Orthorhombic Nb2Co2GeTi from first principles

This crystal was built from Nb2Ni2GeSi (Pmc21; itself a constructed crystal) by replacing Ni by Co, then replacing Si by Ti.

Structure relaxed by r2SCAN in the program VASP. Also run on that structure: SG4 (VASP). Relaxed separately: PBEsol (VASP) and the machine-learned potential MACE-MPA-0.

Computing times, on virtual CPUs of a shared Intel Xeon server
Method | k-points | One run
r2SCAN (VASP) | 9×5×6 | not given
r2SCAN (GPAW) | 9×5×6 | 6 min on 8 CPUs
PBEsol (VASP) | 9×5×6 | not given
SG4 (VASP) | 9×5×6 | not given
MACE-MPA-0 | n/a | under 1 s on 1 CPU
One run is the wall time to compute the 12-atom cell from scratch, at fixed geometry with those k-points, plus any analysis of its bands, orbitals and charges, which differs between methods.

The properties listed below are for a state with no moment on Co. SG4 is a GGA for solids, built on the semiclassical atom's expansion to fourth order. The density of states is a broadened average over interpolated bands, and can be 20% or more from the value at the Fermi level itself. A review of the runs doubts the density of states, as the average over energy may be far from the value at the Fermi level itself, and can even change the other way.

The crystal is orthorhombic (Pmc21). Its primitive cell in extended XYZ format, in Å:
12
Lattice="3.7443 0 0 0 7.2503 0 0 0 6.3993" pbc="T T T"
Ti 1.872 0.962 4.463
Ti 1.872 6.288 1.264
Co 0 2.281 4.02
Co 0 4.97 0.82
Co 1.872 1.341 2.143
Co 1.872 5.909 5.343
Ge 0 2.683 1.673
Ge 0 4.567 4.873
Nb 0 0.571 0.033
Nb 0 6.68 3.233
Nb 1.872 3.145 6.208
Nb 1.872 4.105 3.008

Method | Formation energy (eV/atom) | Volume per atom (Å³) | Bulk modulus (GPa) | Density of states within 0.4 eV of E_F (states/eV per atom)
r2SCAN | −0.160 | 14.48 | n/a | 0.72
PBEsol | −0.255 | 14.20 | n/a | 0.82
MACE-MPA-0 | −0.228 | 14.63 | 182 | n/a
SG4 | n/a | n/a | n/a | 0.83

It has no band gap in r2SCAN, and the states at the Fermi level are mainly Co d and Nb d.

At 0 K, MACE-MPA-0 finds it unstable, with imaginary vibration in a supercell of 48 atoms (down to 37i cm⁻¹).